Relaxed structures: P-4m2 InGaAs2(100) [zincblende (110)] on Fd-3m MgRh2O4(110)

2 cells of InGaAs2(100) on 1 of MgRh2O4(110), with [001] along [1-10]; the film is strained by +3.3% and +1.7% in the plane and −1.2% along its normal. The learned potential PET-MAD placed the film on the substrate, for up to three pairs of terminations. DFT then relaxed up to 6 Å on each side of the interface, with the rest of the substrate held and the rest of the film rigid, and the same atoms of each slab alone.

The interface (24 As, 12 Ga, 12 In, 16 Mg, 64 O and 32 Rh atoms), relaxed in r2SCAN+rVV10:
160
Lattice="6.029 0 0 0 8.5263 0 0 0 61.44" pbc="T T F"
Rh 0.003 7.393 6.899
O 0.002 5.469 7.105
O 3.014 5.516 7.217
Rh 1.536 5.332 8.412
Rh 4.494 5.333 8.411
O 1.345 7.441 8.423
O 4.685 7.441 8.421
O 1.628 3.357 8.565
O 4.403 3.358 8.564
Mg 3.015 8.341 8.726
Mg 0.001 2.532 8.981
O 3.015 5.268 9.866
O 0.004 5.391 9.862
Rh 3.015 3.227 9.978
Rh 0.001 7.447 9.966
O 6.028 0.964 10.118
O 3.015 1.161 10.109
Rh 1.507 1.061 11.509
Rh 4.521 1.063 11.509
O 1.595 3.109 11.502
O 4.434 3.109 11.504
Mg 0.001 4.308 11.52
Mg 3.013 6.361 11.512
O 1.388 7.527 11.478
O 4.642 7.527 11.477
O 0 0.984 12.892
O 3.015 1.147 12.892
Rh 3.015 3.197 13.008
Rh 0 7.46 13.008
O 3.015 5.247 13.123
O 0 5.41 13.123
Mg 3.015 0 14.515
Mg 0 2.132 14.515
O 1.623 3.279 14.515
O 4.407 3.279 14.515
Rh 1.507 5.329 14.515
Rh 4.522 5.329 14.515
O 1.392 7.379 14.515
O 4.637 7.379 14.515
O 3.015 5.247 15.907
O 0 5.41 15.907
Rh 3.015 3.197 16.022
Rh 0 7.46 16.022
O 0 0.984 16.137
O 3.015 1.147 16.137
Rh 1.507 1.066 17.529
Rh 4.522 1.066 17.529
O 1.623 3.116 17.529
O 4.407 3.116 17.529
Mg 0 4.263 17.529
Mg 3.015 6.395 17.529
O 1.392 7.542 17.529
O 4.637 7.542 17.529
O 0 0.984 18.921
O 3.015 1.147 18.921
Rh 3.015 3.197 19.037
Rh 0 7.46 19.037
O 3.015 5.247 19.152
O 0 5.41 19.152
Mg 3.015 0 20.544
Mg 0 2.132 20.544
O 1.623 3.279 20.544
O 4.407 3.279 20.544
Rh 1.507 5.329 20.544
Rh 4.522 5.329 20.544
O 1.392 7.379 20.544
O 4.637 7.379 20.544
O 3.015 5.247 21.936
O 0 5.41 21.936
Rh 3.015 3.197 22.051
Rh 0 7.46 22.051
O 0 0.984 22.166
O 3.015 1.147 22.166
Rh 1.507 1.066 23.558
Rh 4.522 1.066 23.558
O 1.623 3.116 23.558
O 4.407 3.116 23.558
Mg 0 4.263 23.558
Mg 3.015 6.395 23.558
O 1.392 7.542 23.558
O 4.637 7.542 23.558
O 0 0.984 24.95
O 3.015 1.147 24.95
Rh 3.015 3.197 25.066
Rh 0 7.46 25.066
O 3.015 5.247 25.181
O 0 5.41 25.181
Mg 6.027 2.125 26.548
Mg 3.009 0.007 26.578
O 1.62 3.285 26.6
O 4.402 3.288 26.591
Rh 1.513 5.338 26.567
Rh 4.513 5.341 26.566
O 1.395 7.383 26.562
O 4.643 7.392 26.552
O -0.001 5.459 27.932
O 3.01 5.252 27.964
Rh 3.016 3.2 28.148
Rh 6.012 7.477 28.082
O 6.005 1.01 28.196
O 2.955 1.149 28.193
Mg 0.018 4.005 29.169
O 4.597 7.537 29.489
Rh 1.457 1.038 29.613
Rh 4.481 1.039 29.552
O 4.463 3.037 29.575
O 1.626 3.069 29.616
Mg 2.965 6.445 29.555
O 1.282 7.476 29.662
O 2.987 0.875 30.899
O 5.946 1.02 30.943
In 5.825 7.4 31.351
As 3.976 5.44 31.833
Rh 1.83 3.925 31.887
In 5.399 2.996 31.99
As 3.062 1.964 32.32
Ga 2.451 5.493 33.79
As 0.866 7.431 33.804
As 0.987 3.314 34.217
Ga 1.981 1.026 34.269
In 5.237 7.41 35.885
As 3.651 1.013 36.045
In 5.055 3.256 35.978
As 3.567 5.39 35.974
Ga 2.145 1.058 37.99
As 0.782 3.188 37.99
Ga 2.145 5.321 37.99
As 0.782 7.451 37.99
As 3.566 1.075 40.029
In 5.151 3.208 40.03
As 3.566 5.338 40.029
In 5.151 7.471 40.03
Ga 2.145 1.058 42.069
As 0.782 3.188 42.068
Ga 2.145 5.321 42.069
As 0.782 7.451 42.068
As 3.566 1.075 44.107
In 5.151 3.208 44.108
As 3.566 5.338 44.107
In 5.151 7.471 44.108
Ga 2.145 1.058 46.147
As 0.782 3.188 46.146
Ga 2.145 5.321 46.147
As 0.782 7.451 46.146
As 3.566 1.075 48.185
In 5.151 3.208 48.186
As 3.566 5.338 48.185
In 5.151 7.471 48.186
Ga 2.132 1.07 50.2
Ga 2.132 5.333 50.2
As 0.755 3.201 50.255
As 0.755 7.465 50.255
As 3.587 1.073 52.225
As 3.587 5.337 52.225
In 5.174 3.204 52.389
In 5.174 7.468 52.389
Ga 1.752 1.075 53.838
Ga 1.752 5.338 53.838
As 0.665 3.209 54.579
As 0.665 7.472 54.579

The strained slab of P-4m2 InGaAs2(100) [zincblende (110)] alone (24 As, 12 Ga and 12 In atoms), relaxed in r2SCAN+rVV10:
48
Lattice="6.029 0 0 0 8.5263 0 0 0 36" pbc="T T F"
As 3.331 1.045 6.563
As 3.331 5.309 6.563
In 4.699 3.178 7.187
In 4.699 7.441 7.188
Ga 2.121 1.048 8.716
As 0.757 3.18 8.746
Ga 2.12 5.313 8.716
As 0.758 7.443 8.746
As 3.508 1.052 10.805
In 5.11 3.183 10.823
As 3.508 5.315 10.804
In 5.11 7.447 10.824
Ga 2.113 1.048 12.848
As 0.75 3.179 12.848
Ga 2.113 5.312 12.848
As 0.75 7.442 12.848
As 3.534 1.066 14.887
In 5.119 3.199 14.888
As 3.534 5.329 14.887
In 5.119 7.462 14.888
Ga 2.113 1.048 16.926
As 0.75 3.179 16.926
Ga 2.113 5.312 16.926
As 0.75 7.442 16.926
As 3.534 1.066 18.965
In 5.119 3.199 18.966
As 3.534 5.329 18.965
In 5.119 7.462 18.966
Ga 2.113 1.048 21.005
As 0.75 3.179 21.004
Ga 2.113 5.312 21.005
As 0.75 7.442 21.004
As 3.534 1.066 23.043
In 5.119 3.199 23.044
As 3.534 5.329 23.043
In 5.119 7.462 23.044
Ga 2.099 1.06 25.058
As 0.723 3.192 25.113
Ga 2.099 5.324 25.058
As 0.723 7.455 25.113
As 3.555 1.064 27.082
As 3.555 5.327 27.082
In 5.142 3.195 27.247
In 5.142 7.458 27.247
Ga 1.72 1.066 28.696
Ga 1.72 5.329 28.696
As 0.633 3.199 29.437
As 0.633 7.463 29.437

The strained slab of P-4m2 InGaAs2(100) [zincblende (110)] alone (24 As, 12 Ga and 12 In atoms), relaxed in r2SCAN+rVV10:
48
Lattice="6.029 0 0 0 8.5263 0 0 0 36" pbc="T T F"
As 0.009 1.036 6.565
As 0.01 5.299 6.566
Ga 1.082 3.167 7.325
Ga 1.081 7.431 7.325
In 4.518 1.037 8.754
In 4.518 5.3 8.754
As 2.937 3.169 8.922
As 2.937 7.432 8.922
As 0.103 1.037 10.88
Ga 1.475 3.168 10.946
As 0.103 5.3 10.88
Ga 1.475 7.431 10.946
In 4.495 1.04 12.956
As 2.911 3.171 12.956
In 4.495 5.303 12.956
As 2.911 7.434 12.956
As 0.127 1.02 14.995
Ga 1.49 3.153 14.995
As 0.127 5.284 14.995
Ga 1.49 7.416 14.995
In 4.495 1.04 17.034
As 2.911 3.171 17.034
In 4.495 5.303 17.034
As 2.911 7.434 17.034
As 0.127 1.02 19.073
Ga 1.49 3.153 19.073
As 0.127 5.284 19.073
Ga 1.49 7.416 19.073
In 4.495 1.04 21.112
As 2.911 3.171 21.112
In 4.495 5.303 21.112
As 2.911 7.434 21.112
As 0.127 1.02 23.151
Ga 1.49 3.153 23.151
As 0.127 5.284 23.151
Ga 1.49 7.416 23.151
In 4.486 1.022 25.175
As 2.884 3.153 25.196
In 4.486 5.285 25.175
As 2.884 7.416 25.196
As 0.135 1.024 27.252
Ga 1.495 3.155 27.281
As 0.135 5.287 27.252
Ga 1.495 7.418 27.281
In 4.073 1.027 28.81
In 4.073 5.29 28.81
As 2.706 3.16 29.434
As 2.706 7.423 29.434

The interface (24 As, 12 Ga, 12 In, 16 Mg, 64 O and 32 Rh atoms), relaxed in r2SCAN+rVV10:
160
Lattice="6.029 0 0 0 8.5263 0 0 0 60.48" pbc="T T F"
O 6.022 0.956 6.594
Rh 0.001 7.638 6.733
O 0.003 5.523 6.893
Mg 0.002 2.231 8.059
O 1.402 7.39 8.11
O 4.629 7.39 8.111
Rh 1.536 5.314 8.156
Rh 4.498 5.313 8.158
O 1.585 3.36 8.274
O 4.449 3.36 8.276
Mg 3.016 8.474 8.283
Rh 3.016 3.202 9.634
O 3.017 5.232 9.57
O 6.028 5.468 9.567
Rh 0.002 7.478 9.652
O 6.028 0.999 9.753
O 3.015 1.159 9.763
Mg 0 4.237 11.137
O 1.387 7.545 11.138
O 4.644 7.545 11.137
Rh 1.502 1.075 11.153
Rh 4.527 1.077 11.153
O 1.616 3.11 11.176
O 4.412 3.109 11.178
Mg 3.015 6.383 11.174
O 0 0.984 12.546
O 3.015 1.147 12.546
Rh 3.015 3.197 12.661
Rh 0 7.46 12.661
O 3.015 5.247 12.776
O 0 5.41 12.776
Mg 3.015 0 14.168
Mg 0 2.132 14.168
O 1.623 3.279 14.168
O 4.407 3.279 14.168
Rh 1.507 5.329 14.168
Rh 4.522 5.329 14.168
O 1.392 7.379 14.168
O 4.637 7.379 14.168
O 3.015 5.247 15.56
O 0 5.41 15.56
Rh 3.015 3.197 15.675
Rh 0 7.46 15.675
O 0 0.984 15.791
O 3.015 1.147 15.791
Rh 1.507 1.066 17.183
Rh 4.522 1.066 17.183
O 1.623 3.116 17.183
O 4.407 3.116 17.183
Mg 0 4.263 17.183
Mg 3.015 6.395 17.183
O 1.392 7.542 17.183
O 4.637 7.542 17.183
O 0 0.984 18.575
O 3.015 1.147 18.575
Rh 3.015 3.197 18.69
Rh 0 7.46 18.69
O 3.015 5.247 18.805
O 0 5.41 18.805
Mg 3.015 0 20.197
Mg 0 2.132 20.197
O 1.623 3.279 20.197
O 4.407 3.279 20.197
Rh 1.507 5.329 20.197
Rh 4.522 5.329 20.197
O 1.392 7.379 20.197
O 4.637 7.379 20.197
O 3.015 5.247 21.589
O 0 5.41 21.589
Rh 3.015 3.197 21.704
Rh 0 7.46 21.704
O 0 0.984 21.82
O 3.015 1.147 21.82
Rh 1.507 1.066 23.212
Rh 4.522 1.066 23.212
O 1.623 3.116 23.212
O 4.407 3.116 23.212
Mg 0 4.263 23.212
Mg 3.015 6.395 23.212
O 1.392 7.542 23.212
O 4.637 7.542 23.212
O 0 0.984 24.604
O 3.015 1.147 24.604
Rh 3.015 3.197 24.719
Rh 0 7.46 24.719
O 3.015 5.247 24.834
O 0 5.41 24.834
Mg 3.01 -0.001 26.241
Mg 0.001 2.131 26.248
O 1.622 3.275 26.232
O 4.409 3.277 26.216
Rh 1.513 5.329 26.217
Rh 4.526 5.327 26.208
O 1.383 7.38 26.217
O 4.636 7.377 26.231
O 3.041 5.222 27.575
O 6.026 5.434 27.574
Rh 3.052 3.184 27.739
Rh 6.027 7.453 27.753
O 0.003 0.937 27.89
O 3.022 1.139 27.89
O 1.577 3.029 29.138
O 4.581 3.096 29.066
Mg 0.13 4.306 29.145
O 1.46 7.594 29.146
Rh 1.468 1.07 29.245
Mg 3.042 6.407 29.16
Rh 4.617 1.105 29.326
O 4.713 7.515 29.317
O 1.736 5.311 30.254
O 3.053 1.441 30.628
Rh 2.707 3.58 30.732
In 0.5 6.924 30.969
As 5.837 0.902 31.432
As 4.662 4.916 31.498
In 0.462 3.269 32.234
Ga 3.553 0.875 32.427
As 2.256 7.382 33.116
As 2.839 3.274 33.287
Ga 3.844 5.617 33.672
As 5.125 1.252 35.176
In 0.873 7.854 35.323
In 0.751 3.282 35.408
As 5.455 5.598 35.463
Ga 3.917 1.291 37.341
As 2.555 3.424 37.341
Ga 3.917 5.554 37.341
As 2.555 7.687 37.341
As 5.339 1.273 39.38
In 0.894 3.404 39.381
As 5.339 5.537 39.38
In 0.894 7.667 39.381
Ga 3.917 1.291 41.419
As 2.555 3.424 41.419
Ga 3.917 5.554 41.419
As 2.555 7.687 41.419
As 5.339 1.273 43.458
In 0.894 3.404 43.459
As 5.339 5.537 43.458
In 0.894 7.667 43.459
Ga 3.917 1.291 45.497
As 2.555 3.424 45.497
Ga 3.917 5.554 45.497
As 2.555 7.687 45.497
As 5.339 1.273 47.536
In 0.894 3.404 47.537
As 5.339 5.537 47.536
In 0.894 7.667 47.537
Ga 3.904 1.279 49.551
As 2.528 3.41 49.605
Ga 3.904 5.542 49.551
As 2.528 7.674 49.605
As 5.36 1.275 51.575
As 5.36 5.538 51.575
In 0.918 3.407 51.74
In 0.918 7.67 51.74
Ga 3.525 1.274 53.189
Ga 3.525 5.537 53.189
As 2.438 3.403 53.93
As 2.438 7.666 53.93
